Relaxed point defects in V3C2 (Cmcm)

Each is one defect in a periodic cell, named by the atoms that it adds and removes. Nearby atoms may have rearranged, and its site needn't be the most stable one. Unless it was free, the lattice is the bulk crystal's, which may come from another functional.

One interstitial C atom (C33V48), relaxed in r2SCAN with the lattice free:
81
Lattice="-5.846 -0.0003 -7.1274 -5.846 0.0003 7.1273 5.846 9.4054 -0.0001" pbc="T T T"
V -1.457 5.545 -5.359
C -2.923 6.921 -5.394
V -5.846 0.822 -5.346
C -4.382 2.214 -5.329
V -2.923 3.432 -4.181
V -5.86 3.389 -4.102
V -1.461 8.069 -4.078
V 1.459 8.074 -4.085
C -4.398 4.699 -3.573
C -1.449 4.699 -3.573
C -2.923 9.379 -3.553
C -0.027 9.366 -3.574
V -4.417 1.285 -3.158
V -7.306 1.287 -3.04
V -2.923 5.999 -3.04
V -0.003 6.002 -3.044
C -2.923 2.53 -2.484
C -5.833 2.417 -1.784
C -0.013 2.417 -1.784
V -7.271 3.842 -1.782
V -4.382 3.812 -1.782
V -1.465 3.812 -1.782
C -4.387 7.158 -1.782
C -1.459 7.158 -1.782
C 1.465 7.165 -1.781
V -2.923 8.54 -1.783
V -0.001 8.554 -1.782
V 2.923 8.55 -1.783
C -2.923 2.53 -1.08
V -10.232 1.287 -0.525
V -7.306 1.287 -0.525
V -5.843 6.002 -0.52
V -2.923 5.999 -0.524
V -0.003 6.002 -0.52
V 2.923 6.01 -0.517
V -4.417 1.285 -0.408
V -1.43 1.285 -0.408
C -7.311 4.696 -0.01
C -4.398 4.699 0.008
C -1.449 4.699 0.008
C 1.464 4.696 -0.01
C -5.819 9.366 0.009
C -2.923 9.38 -0.012
C -0.027 9.366 0.009
C 2.923 9.381 0.012
V -8.769 3.367 0.432
V -5.86 3.389 0.537
V 0.014 3.389 0.537
V -4.386 8.07 0.512
V -1.461 8.07 0.512
V 1.459 8.075 0.52
V 4.387 8.075 0.52
V -2.923 3.432 0.617
V -8.769 0.817 1.758
V -5.846 0.822 1.781
V -2.923 0.817 1.805
C -7.311 2.215 1.799
C -4.382 2.215 1.764
C -1.465 2.215 1.764
V -4.389 5.545 1.795
V -1.457 5.545 1.795
V 1.457 5.545 1.768
C -5.846 6.93 1.78
C -2.923 6.922 1.832
C 0 6.93 1.78
V -5.832 3.389 3.026
V -1.459 8.075 3.042
V 1.46 8.07 3.05
V -2.923 3.367 3.131
C -2.923 9.381 3.55
C -4.382 4.696 3.573
C -1.465 4.696 3.573
C 0.027 9.366 3.553
V -7.276 1.285 3.97
V -4.386 1.287 4.087
V -2.923 6.01 4.08
V 0.003 6.002 4.083
C -2.923 2.475 5.345
V -4.422 3.843 5.345
C -1.465 7.165 5.346
V 0 8.554 5.345
